Relaxed point defects in OAl2Si34C35 (Amm2)

Each is one defect in a periodic cell, named by the atoms that it adds and removes. Nearby atoms may have rearranged, and its site needn't be the most stable one. Unless it was free, the lattice is the bulk crystal's, which may come from another functional.

Si in place of one O atom (Al2C35Si35, charge +3, atomic moments summing to 0.5 μB), loosely relaxed in r2SCAN:
72
Lattice="0 0 -8.7332 -9.2515 0 0 0 9.2573 -4.3666" pbc="T T T"
C -7.702 4.614 -10.906
C -4.629 4.638 -10.909
C -1.545 4.607 -10.903
C -7.728 7.631 -10.887
C -4.613 7.714 -10.925
C -1.534 7.588 -10.835
Si -6.166 4.624 -9.822
Si -3.092 4.632 -9.827
Si -9.243 4.676 -9.829
Si -9.234 7.678 -9.816
Si -6.173 7.703 -9.82
Si -3.101 7.665 -9.807
C -6.166 3.086 -8.734
C -3.089 3.096 -8.728
C -9.248 3.164 -8.704
C -9.243 6.178 -8.701
C -6.16 6.16 -8.737
C -3.095 6.153 -8.711
Si -1.546 9.255 -7.812
Si -7.689 6.147 -7.653
Si -1.542 6.13 -7.673
Si -7.715 9.256 -7.652
Si -4.631 0.001 -7.621
Si -7.688 3.115 -7.624
Si -4.639 3.094 -7.638
Si -1.551 3.116 -7.63
Si -4.638 6.139 -7.649
Al -7.534 0.001 -7.529
Al -1.725 0.005 -7.298
C -4.615 1.545 -6.559
C -7.684 7.711 -6.559
C -4.647 7.694 -6.593
C -1.562 7.758 -6.563
C -7.727 1.628 -6.522
C -1.535 1.675 -6.465
C -7.703 4.644 -6.54
C -4.627 4.619 -6.542
C -1.544 4.654 -6.539
Si -6.174 1.556 -5.455
Si -9.244 4.584 -5.463
Si -6.166 4.633 -5.456
Si -3.09 4.627 -5.46
Si -9.169 7.447 -5.528
Si -3.189 7.612 -5.494
Si -6.148 7.701 -5.459
Si -9.233 1.581 -5.449
Si -3.102 1.594 -5.44
Si -1.293 9.253 -5.316
C -9.236 0 -4.4
C -6.18 0.001 -4.372
C -3.107 0 -4.401
C -6.161 3.096 -4.369
C -6.167 6.171 -4.366
C -3.09 6.162 -4.361
C -9.242 3.078 -4.329
C -3.094 3.103 -4.342
C -9.249 6.091 -4.332
Si -4.643 0 -3.293
Si -7.69 3.111 -3.284
Si -4.639 3.119 -3.281
Si -1.54 3.132 -3.303
Si -7.688 6.145 -3.255
Si -1.552 6.146 -3.262
Si -4.639 6.165 -3.27
C -7.688 1.542 -2.188
C -1.554 1.498 -2.19
C -4.647 1.563 -2.225
Si -9.172 1.808 -1.158
Si -6.148 1.556 -1.092
Si -3.187 1.645 -1.126
C -6.066 -0.001 -0.075
C -3.011 0 -0.128

Si in place of one O atom (Al2C35Si35, charge +1, atomic moments summing to 0.5 μB), loosely relaxed in r2SCAN:
72
Lattice="0 0 -8.7332 -9.2515 0 0 0 9.2573 -4.3666" pbc="T T T"
C -7.736 7.621 -10.883
C -4.627 7.712 -10.931
C -1.562 7.56 -10.811
Si -6.173 4.627 -9.84
Si -3.1 4.612 -9.847
Si -0.001 4.677 -9.843
Si -3.125 7.64 -9.781
Si -6.183 7.698 -9.827
Si -0.001 7.682 -9.809
C -3.088 3.075 -8.751
C -6.171 3.085 -8.75
C -0.006 3.17 -8.739
C -3.124 6.114 -8.731
C -9.25 6.165 -8.723
C -6.165 6.156 -8.748
Si -4.633 3.089 -7.662
Si -7.698 6.15 -7.671
Si -1.564 6.127 -7.695
Si -7.727 9.256 -7.663
Si -1.543 9.25 -7.693
Si -4.638 0.001 -7.647
Si -7.707 3.111 -7.649
Si -1.557 3.111 -7.644
Si -4.643 6.144 -7.65
Al -7.568 0.012 -7.508
Al -1.97 0.01 -7.14
C -1.588 7.667 -6.659
C -4.626 1.548 -6.563
C -7.709 4.641 -6.56
C -4.636 4.619 -6.558
C -1.552 4.64 -6.563
C -7.693 7.695 -6.594
C -4.632 7.701 -6.589
C -7.73 1.643 -6.508
C -1.567 1.702 -6.431
Si -0.017 7.463 -5.623
Si -6.183 1.565 -5.459
Si -6.173 4.632 -5.473
Si -3.094 4.645 -5.478
Si -0.003 4.583 -5.477
Si -6.16 7.702 -5.487
Si -3.084 7.674 -5.522
Si -3.122 1.621 -5.409
Si -0.001 1.577 -5.439
Si -0.481 9.245 -4.487
C -2.98 9.254 -4.488
C -6.184 0.002 -4.386
C -3.098 0 -4.399
C -0.005 0 -4.394
C -9.247 3.091 -4.351
C -6.162 3.102 -4.378
C -3.12 3.138 -4.351
C -0.009 6.085 -4.378
C -6.173 6.174 -4.384
C -3.09 6.181 -4.384
Si -4.64 0 -3.297
Si -7.696 3.112 -3.304
Si -4.643 3.115 -3.279
Si -1.554 3.13 -3.318
Si -1.556 6.147 -3.285
Si -7.712 6.152 -3.288
Si -4.635 6.169 -3.296
C -1.571 1.571 -2.265
C -7.691 1.561 -2.22
C -4.628 1.557 -2.22
C -7.709 4.619 -2.194
C -4.638 4.638 -2.193
C -1.551 4.617 -2.19
Si -9.249 1.802 -1.239
Si -6.155 1.558 -1.117
Si -3.085 1.579 -1.146
C -6.094 0 -0.087

Si in place of one O atom (Al2C35Si35, charge -1, atomic moments summing to 0.5 μB), loosely relaxed in r2SCAN:
72
Lattice="0 0 -8.7332 -9.2515 0 0 0 9.2573 -4.3666" pbc="T T T"
C -4.628 4.637 -10.915
C -4.629 7.717 -10.917
C -7.694 7.596 -10.814
C -1.564 7.595 -10.812
Si -6.166 4.618 -9.83
Si -3.091 4.618 -9.83
Si -0.003 4.664 -9.827
Si -6.16 7.673 -9.796
Si -3.097 7.672 -9.795
Si -0.004 7.687 -9.803
C -6.17 3.077 -8.738
C -3.086 3.076 -8.738
C -0.002 3.157 -8.737
C -6.141 6.13 -8.728
C -3.116 6.13 -8.727
C -0.002 6.164 -8.713
Si -4.629 0.001 -7.672
Si -7.689 6.144 -7.673
Si -1.568 6.144 -7.672
Si -7.709 3.092 -7.632
Si -4.628 3.079 -7.645
Si -1.547 3.091 -7.632
Si -4.628 6.144 -7.637
Al -7.487 0.002 -7.404
Al -1.77 0.002 -7.402
C -4.629 1.543 -6.55
C -7.707 4.639 -6.553
C -1.549 4.639 -6.553
C -7.672 7.675 -6.623
C -4.629 7.695 -6.577
C -1.586 7.676 -6.621
C -4.628 4.622 -6.549
C -7.695 1.663 -6.445
C -1.564 1.663 -6.444
Si -0.003 7.508 -5.621
Si -6.166 4.641 -5.464
Si -3.091 4.641 -5.464
Si -0.003 4.593 -5.461
Si -6.165 7.715 -5.478
Si -3.093 7.716 -5.478
Si -6.16 1.586 -5.429
Si -3.097 1.586 -5.429
Si -0.004 1.571 -5.436
C -6.164 0 -4.374
C -3.094 0 -4.374
C -0.003 0 -4.374
C -6.141 3.128 -4.361
C -3.115 3.128 -4.36
C -0.003 6.101 -4.371
C -6.171 6.182 -4.371
C -3.087 6.182 -4.371
C -0.002 3.093 -4.344
Si -7.712 0.001 -3.294
Si -4.629 0.001 -3.279
Si -1.545 0 -3.294
Si -7.688 3.116 -3.305
Si -4.628 3.115 -3.271
Si -1.568 3.116 -3.304
Si -7.709 6.167 -3.265
Si -4.629 6.18 -3.278
Si -1.548 6.168 -3.265
C -7.671 1.585 -2.256
C -1.586 1.584 -2.254
C -4.629 1.563 -2.211
C -7.708 4.62 -2.184
C -1.549 4.62 -2.185
Si -0.001 1.751 -1.254
Si -6.165 1.544 -1.112
Si -3.093 1.544 -1.111
C -6.112 0.001 -0.07
C -3.147 0.001 -0.071
Si -0.005 0.002 -0.05

Si in place of one Al atom (Al3C70O2Si69, charge +1), loosely relaxed in r2SCAN:
144
Lattice="0 9.2573 -4.3666 9.2515 0 -8.7332 -9.2515 0 -8.7332" pbc="T T T"
C 1.526 7.724 -19.663
C -1.528 7.648 -19.609
Si -0.004 4.632 -18.561
Si -0.016 7.704 -18.548
C 0.001 3.06 -17.458
C -3.091 6.168 -17.455
C 0.008 6.161 -17.453
C 3.079 6.176 -17.469
C -3.086 9.256 -17.468
Si -1.555 3.09 -16.357
Si 1.552 3.092 -16.377
Si -1.548 6.168 -16.375
Si 1.545 6.161 -16.373
Si -4.632 9.255 -16.383
Si -1.55 9.256 -16.385
Si 1.54 9.253 -16.386
Si 4.636 9.256 -16.375
C 1.526 1.539 -15.297
C -1.541 4.643 -15.281
C 1.543 4.624 -15.28
C -4.636 7.705 -15.294
C -1.545 7.728 -15.274
C 1.54 7.721 -15.277
C 4.629 7.697 -15.306
C -1.528 1.609 -15.244
Si -0.002 7.652 -14.254
Si -3.084 1.549 -14.192
Si 3.097 1.541 -14.188
Si -0.016 1.556 -14.182
Si -3.086 4.628 -14.185
Si -0.002 4.634 -14.193
Si 3.087 4.629 -14.188
Si -6.159 7.703 -14.195
Si -3.107 7.714 -14.19
Si 3.105 7.715 -14.192
Si 6.151 7.716 -14.19
C -3.148 9.256 -13.16
O -0.006 9.253 -13.238
C 3.129 9.253 -13.162
C 6.131 9.255 -13.161
C -0.004 0.001 -13.101
C 3.084 0 -13.1
C -6.165 3.088 -13.092
C -3.089 3.086 -13.089
C 0.009 3.097 -13.088
C 3.078 3.081 -13.104
C 6.168 3.088 -13.091
C -6.166 6.171 -13.099
C -3.084 6.171 -13.098
C 0 6.201 -13.093
C 3.084 6.168 -13.101
C 6.169 6.171 -13.098
Si -4.629 3.095 -12.005
Si -1.545 3.086 -12.009
Si 1.545 3.086 -12.005
Si 4.627 3.09 -12.01
Si -7.699 6.171 -12.011
Si -4.619 6.172 -12.005
Si -1.549 6.166 -11.991
Si 1.552 6.164 -11.993
Si 4.625 6.172 -12.006
Si 7.696 6.168 -11.989
Al -1.6 9.255 -11.976
Al 1.598 9.252 -11.976
Si 4.626 9.254 -12.034
C -7.708 1.535 -10.912
C -4.635 1.549 -10.928
C -1.545 1.526 -10.907
C 1.54 1.524 -10.91
C 4.628 1.557 -10.939
C -7.709 4.638 -10.911
C -4.624 4.635 -10.91
C -1.539 4.61 -10.916
C 1.543 4.609 -10.915
C 4.623 4.629 -10.915
C 7.707 4.617 -10.909
C -1.523 7.646 -10.881
C 1.525 7.643 -10.882
C -4.621 7.717 -10.916
C 4.625 7.714 -10.92
Si -0.001 1.598 -9.887
Si -3.106 1.54 -9.823
Si 3.105 1.534 -9.826
Si 6.15 1.537 -9.823
Si -6.159 1.556 -9.829
Si -6.162 4.636 -9.824
Si -3.079 4.625 -9.82
Si 0.002 4.616 -9.826
Si 3.085 4.621 -9.821
Si 6.162 4.625 -9.818
Si -6.154 7.719 -9.821
Si -3.064 7.705 -9.823
Si 0.004 7.684 -9.82
Si 3.075 7.702 -9.831
Si 6.167 7.704 -9.824
O -9.172 0.008 -8.802
C -6.188 0.001 -8.743
C 0 3.047 -8.724
C -6.166 3.089 -8.734
C -3.083 3.083 -8.731
C 3.085 3.08 -8.733
C 6.169 3.082 -8.731
C 0.001 6.146 -8.71
C -3.081 6.167 -8.725
C 3.086 6.163 -8.728
C -3.075 9.256 -8.734
C 0.002 9.253 -8.738
C 3.08 9.253 -8.739
Si -1.532 9.256 -7.657
Si -7.616 0.003 -7.587
Si -4.615 0 -7.646
Al 7.648 0 -7.596
Si -4.62 3.086 -7.638
Si -1.548 3.084 -7.624
Si 1.553 3.081 -7.626
Si 4.625 3.077 -7.639
Si -4.621 6.165 -7.644
Si -1.539 6.16 -7.637
Si 1.546 6.156 -7.646
Si 4.619 6.159 -7.638
C -4.621 1.54 -6.55
C 4.625 1.536 -6.553
C -1.523 1.605 -6.513
C 1.526 1.604 -6.513
C -4.626 4.624 -6.548
C -1.541 4.638 -6.544
C 1.543 4.638 -6.545
C 4.626 4.619 -6.544
C -1.534 7.731 -6.536
C 1.543 7.727 -6.546
Si -3.065 1.55 -5.456
Si 3.075 1.546 -5.463
Si 0.003 1.565 -5.451
Si -3.082 4.63 -5.452
Si 0 4.626 -5.461
Si 3.086 4.622 -5.457
Si 0.01 7.634 -5.528
C 0 6.201 -4.356
C 0 3.105 -4.34
Si 1.541 0.001 -3.298
Si -1.542 3.094 -3.269
Si 1.546 3.104 -3.279
C -1.534 1.522 -2.168
Si 0.009 1.618 -1.155

Al in place of one Si atom (Al5C70O2Si67, charge -1), relaxed in r2SCAN:
144
Lattice="0 9.2573 -4.3666 9.2515 0 -8.7332 -9.2515 0 -8.7332" pbc="T T T"
C -1.525 7.651 -19.608
C 1.525 7.651 -19.607
Si 0 4.626 -18.553
Si 0 7.694 -18.541
C 0 3.052 -17.454
C -3.086 6.168 -17.456
C 3.086 6.168 -17.457
C -3.091 9.248 -17.484
C 3.091 9.248 -17.484
C 0 6.15 -17.439
Si -1.553 3.089 -16.353
Si 1.553 3.089 -16.353
Si -1.544 6.168 -16.366
Si 1.544 6.167 -16.366
C -1.542 4.64 -15.275
C 1.542 4.64 -15.275
C -4.627 7.7 -15.306
C -1.539 7.726 -15.274
C 1.539 7.726 -15.274
C 4.626 7.7 -15.306
C -1.525 1.609 -15.243
C 1.525 1.609 -15.243
Si -3.083 1.551 -14.194
Si 0 1.568 -14.173
Si 3.083 1.551 -14.194
Si -3.089 4.63 -14.188
Si 0 4.624 -14.179
Si 3.089 4.63 -14.188
Si -6.147 7.722 -14.191
Si -3.099 7.72 -14.192
Si 0 7.653 -14.232
Si 3.099 7.72 -14.192
Si 6.147 7.723 -14.191
O 0.001 9.152 -13.178
C 0 -0.001 -13.099
C -6.17 3.092 -13.095
C -3.096 3.098 -13.102
C 0 3.101 -13.069
C 3.096 3.098 -13.103
C 6.17 3.092 -13.095
C -6.166 6.178 -13.093
C -3.083 6.171 -13.098
C 0 6.187 -13.088
C 3.083 6.171 -13.098
C 6.165 6.179 -13.093
Si -4.629 0.003 -12.019
Si -1.554 0.011 -12.021
Si 1.554 0.011 -12.021
Si 4.629 0.003 -12.019
Si -4.629 3.094 -12.011
Si -1.556 3.074 -11.999
Si 1.557 3.074 -11.999
Si 4.629 3.095 -12.011
Si -7.7 6.175 -11.986
Si -4.621 6.177 -12.003
Si -1.547 6.159 -11.985
Si 1.548 6.159 -11.985
Si 4.621 6.177 -12.003
Si 7.7 6.175 -11.986
Al -1.582 9.246 -11.985
Al 1.583 9.246 -11.985
C -1.614 1.526 -10.958
C 1.614 1.525 -10.958
C -4.647 1.559 -10.941
C 4.647 1.559 -10.941
C -7.709 4.618 -10.909
C -4.627 4.634 -10.91
C -1.543 4.61 -10.907
C 1.543 4.61 -10.907
C 4.627 4.634 -10.91
C 7.709 4.618 -10.91
C -1.526 7.644 -10.875
C 1.526 7.644 -10.875
C -4.621 7.717 -10.921
C 4.621 7.717 -10.921
Al 0 1.575 -9.867
Si -6.153 1.54 -9.828
Si -3.102 1.537 -9.846
Si 3.103 1.537 -9.846
Si 6.154 1.541 -9.828
Si -6.165 4.628 -9.816
Si -3.08 4.622 -9.818
Si 0 4.615 -9.802
Si 3.08 4.622 -9.818
Si 6.166 4.628 -9.816
Si -6.168 7.706 -9.83
Si -3.071 7.704 -9.829
Si 0 7.69 -9.816
Si 3.072 7.704 -9.829
Si 6.168 7.706 -9.83
C -6.125 0.003 -8.792
C -3.126 0.001 -8.796
C 3.126 0.001 -8.796
C 6.126 0.003 -8.793
C -6.168 3.084 -8.73
C -3.082 3.083 -8.733
C 0 3.124 -8.67
C 3.082 3.083 -8.733
C 6.168 3.084 -8.73
C -3.085 6.168 -8.724
C 0 6.167 -8.705
C 3.085 6.168 -8.724
Si -4.618 0.001 -7.672
Si 4.618 0.001 -7.672
Al -7.651 0.002 -7.602
Al 7.651 0.002 -7.603
Si -4.617 3.082 -7.641
Si -1.536 3.101 -7.625
Si 1.537 3.1 -7.625
Si 4.618 3.082 -7.641
Si -4.623 6.163 -7.642
Si -1.543 6.166 -7.636
Si 1.543 6.166 -7.637
Si 4.623 6.163 -7.642
C -4.622 1.54 -6.556
C 4.621 1.539 -6.556
C -1.522 1.607 -6.518
C 1.522 1.606 -6.518
C -4.622 4.626 -6.546
C 4.622 4.626 -6.546
C -1.551 4.652 -6.53
C 1.551 4.652 -6.53
C -1.541 7.734 -6.541
C 1.541 7.734 -6.541
Si -3.069 1.552 -5.468
Si 0 1.573 -5.456
Si 3.069 1.551 -5.468
Si 0 4.642 -5.457
Si 0 7.66 -5.52
Si -3.084 4.637 -5.449
Si 3.084 4.637 -5.449
C -3.076 0.001 -4.374
C 0 0.006 -4.372
C 3.076 0 -4.374
C 0 6.213 -4.353
C 0 3.112 -4.342
Si -1.538 0.004 -3.294
Si 1.538 0.004 -3.293
Si -1.544 3.097 -3.274
Si 1.544 3.096 -3.273
C -1.536 1.532 -2.177
C 1.536 1.532 -2.177
Si 0 1.606 -1.156
O 0 0.005 -0.133
